Relaxed structures from a DFT study of SiH2I2 adsorbed on bare NiAl(110)

They can include metastable forms and reference structures, such as a clean host or a free molecule. Learned potentials proposed many of the starting structures, and made any amorphous part.

A slab (Al32H2I2Ni32Si), relaxed in rev-vdW-DF2 with the first 32 atoms held:
69
Lattice="11.5225 0 0 -5.7612 8.1476 0 0 0 27.2187" pbc="T T F"
Al 1.441 0 5.04
Al 4.321 0 5.04
Al 7.202 0 5.04
Al 10.082 0 5.04
Ni 0 2.037 5.04
Ni 2.88 2.037 5.04
Ni 5.761 2.037 5.04
Ni 8.641 2.037 5.04
Al -1.441 4.074 5.04
Al 1.441 4.074 5.04
Al 4.321 4.074 5.04
Al 7.202 4.074 5.04
Ni -2.88 6.111 5.04
Ni 0 6.111 5.04
Ni 2.88 6.111 5.04
Ni 5.761 6.111 5.04
Ni 0 0 7.078
Ni 2.88 0 7.078
Ni 5.761 0 7.078
Ni 8.641 0 7.078
Al -1.441 2.037 7.078
Al 1.441 2.037 7.078
Al 4.321 2.037 7.078
Al 7.202 2.037 7.078
Ni -2.88 4.074 7.078
Ni 0 4.074 7.078
Ni 2.88 4.074 7.078
Ni 5.761 4.074 7.078
Al -4.321 6.111 7.078
Al -1.441 6.111 7.078
Al 1.441 6.111 7.078
Al 4.321 6.111 7.078
Al 1.44 0 9.14
Al 4.335 0.001 9.14
Al 7.201 0 9.127
Al 10.068 -0.001 9.14
Ni -0.012 2.02 9.106
Ni 2.893 2.022 9.11
Ni 5.774 2.015 9.124
Ni 8.629 2.012 9.117
Al -1.44 4.074 9.076
Al 1.438 4.061 9.081
Al 4.321 4.074 9.078
Al 7.204 4.087 9.081
Ni -2.868 6.128 9.106
Ni 0.013 6.136 9.117
Ni 2.868 6.134 9.125
Ni 5.749 6.126 9.11
Ni -2.877 4.098 11.019
Ni -0.003 4.05 11.02
Ni 2.875 4.052 11.018
Ni 5.767 4.097 11.018
Ni 0.004 0.003 11.091
Ni -2.884 8.146 11.091
Ni 5.858 -0.001 11.224
Ni 8.545 0.001 11.224
Al -1.452 2.116 11.171
Al 1.439 2.055 11.208
Al 4.331 2.123 11.173
Al 7.207 2.154 11.186
Al -1.428 6.032 11.171
Al 1.435 5.995 11.186
Al 4.311 6.025 11.173
Al 7.203 6.093 11.208
Si 7.202 0 13.108
I 4.173 0.029 13.448
I 4.47 8.118 13.449
H 7.192 1.19 14.026
H 1.453 6.958 14.026

A slab (Al32H2I2Ni32Si), relaxed in vdW-DF2 with the first 32 atoms held:
69
Lattice="11.7522 0 0 -5.8761 8.3101 0 0 0 27.7614" pbc="T T F"
Al 1.469 0 5.141
Al 4.407 0 5.141
Al 7.346 0 5.141
Al 10.283 0 5.141
Ni 0 2.078 5.141
Ni 2.938 2.078 5.141
Ni 5.876 2.078 5.141
Ni 8.814 2.078 5.141
Al -1.469 4.155 5.141
Al 1.469 4.155 5.141
Al 4.407 4.155 5.141
Al 7.346 4.155 5.141
Ni -2.938 6.233 5.141
Ni 0 6.233 5.141
Ni 2.938 6.233 5.141
Ni 5.876 6.233 5.141
Ni 0 0 7.219
Ni 2.938 0 7.219
Ni 5.876 0 7.219
Ni 8.814 0 7.219
Al -1.469 2.078 7.219
Al 1.469 2.078 7.219
Al 4.407 2.078 7.219
Al 7.346 2.078 7.219
Ni -2.938 4.155 7.219
Ni 0 4.155 7.219
Ni 2.938 4.155 7.219
Ni 5.876 4.155 7.219
Al -4.407 6.233 7.219
Al -1.469 6.233 7.219
Al 1.469 6.233 7.219
Al 4.407 6.233 7.219
Ni 5.898 2.049 9.242
Ni 2.916 6.262 9.242
Al 1.469 0 9.339
Al 4.418 0.008 9.324
Al 7.345 0 9.272
Ni -0.028 2.063 9.274
Ni 8.818 2.06 9.263
Al 1.449 4.138 9.272
Al -1.469 4.155 9.275
Al 4.407 4.155 9.268
Al 7.365 4.172 9.271
Ni -2.91 6.247 9.274
Ni -0.003 6.25 9.263
Al 4.396 8.303 9.324
Ni 2.945 2.072 9.351
Ni 5.87 6.238 9.35
Ni 2.941 4.138 11.209
Ni 5.873 4.172 11.209
Ni 11.708 0.003 11.3
Ni -0.037 4.125 11.259
Ni -2.901 4.186 11.258
Ni -2.894 8.307 11.3
Ni 8.717 0.028 11.351
Al 7.356 2.187 11.377
Al 1.457 6.124 11.376
Ni 0.097 8.283 11.351
Al 1.421 2.098 11.47
Al 4.494 2.097 11.476
Al 10.237 2.079 11.497
Al -4.359 6.212 11.47
Al -1.423 6.231 11.497
Al 4.32 6.214 11.476
Si 7.346 0 13.253
I 2.975 1.431 13.924
I 5.832 6.875 13.925
H 7.27 1.168 14.184
H 1.544 7.143 14.184
